Relaxed surfaces of GaTi2Ni2Re (P-3m1)

Miller indices refer to the conventional cell with roughly a = 4.2 Å, c = 5.2 Å. A slab's termination, or an adsorbate's site, needn't be the most stable one. Unless it was free, the lattice is the bulk crystal's, which may come from another functional.

A (11-20) slab (4 Ga, 8 Ni, 4 Re and 8 Ti atoms), relaxed in r2SCAN:
24
Lattice="5.2397 0 0 0 7.2913 0 0 0 21.0144" pbc="T T F"
Ga 0 0 7.27
Re 2.62 0 7.423
Ti 1.615 2.402 7.358
Ti 3.625 4.889 7.358
Ni 4.206 2.372 7.484
Ni 1.033 4.92 7.484
Ti 3.601 1.163 9.447
Ni 1.01 1.275 9.449
Re 2.62 3.646 9.4
Ni 4.23 6.016 9.449
Ti 1.639 6.128 9.447
Ga 0 3.646 9.461
Ga 0 0 11.554
Re 2.62 0 11.614
Ni 4.23 2.37 11.566
Ti 1.639 2.482 11.568
Ti 3.601 4.809 11.568
Ni 1.01 4.921 11.566
Ni 1.033 1.274 13.53
Ni 4.206 6.017 13.53
Re 2.62 3.646 13.591
Ti 3.625 1.244 13.657
Ga 0 3.646 13.745
Ti 1.615 6.048 13.657

A (11-20) slab with CO added as an adsorbate (1 C, 4 Ga, 8 Ni, 1 O, 4 Re and 8 Ti atoms), relaxed in r2SCAN with the first 12 atoms held:
26
Lattice="5.2397 0 0 0 7.2913 0 0 0 21.0144" pbc="T T F"
Ga 0 0 6.02
Ti 1.615 2.402 6.108
Ti 3.625 4.889 6.108
Re 2.62 0 6.173
Ni 4.206 2.372 6.234
Ni 1.033 4.92 6.234
Re 2.62 3.646 8.15
Ti 3.601 1.163 8.197
Ni 1.01 1.275 8.199
Ga 0 3.646 8.211
Ni 4.23 6.016 8.199
Ti 1.639 6.128 8.197
Ni 4.22 2.365 10.301
Ti 1.633 2.481 10.3
Ti 3.588 4.818 10.313
Ni 1.008 4.923 10.289
Ga 5.232 7.277 10.293
Re 2.608 0.003 10.397
Ni 1.034 1.384 12.315
Re 2.612 3.669 12.333
Ti 3.654 1.272 12.441
Ga 5.224 3.659 12.443
Ni 4.109 5.959 12.384
Ti 1.575 6.01 12.524
C 5.142 0.077 13.318
O 0.797 6.915 14.123

A (11-20) slab with CO added as an adsorbate (1 C, 4 Ga, 8 Ni, 1 O, 4 Re and 8 Ti atoms), relaxed in r2SCAN with the first 12 atoms held:
26
Lattice="5.2397 0 0 0 7.2913 0 0 0 21.0144" pbc="T T F"
Ga 0 0 6.02
Ti 1.615 2.402 6.108
Ti 3.625 4.889 6.108
Re 2.62 0 6.173
Ni 4.206 2.372 6.234
Ni 1.033 4.92 6.234
Re 2.62 3.646 8.15
Ti 3.601 1.163 8.197
Ni 1.01 1.275 8.199
Ga 0 3.646 8.211
Ni 4.23 6.016 8.199
Ti 1.639 6.128 8.197
Ti 1.587 2.434 10.283
Ni 4.166 2.404 10.343
Ni 1.086 4.879 10.35
Ti 3.649 4.858 10.282
Ga 5.238 7.284 10.303
Re 2.617 0.001 10.358
Ni 0.991 1.251 12.248
Ni 4.205 6.043 12.263
Ti 3.596 1.231 12.426
Ga 5.229 3.669 12.422
Ti 1.627 6.05 12.434
Re 2.594 3.631 12.466
C 2.768 3.342 14.368
O 2.848 3.18 15.513
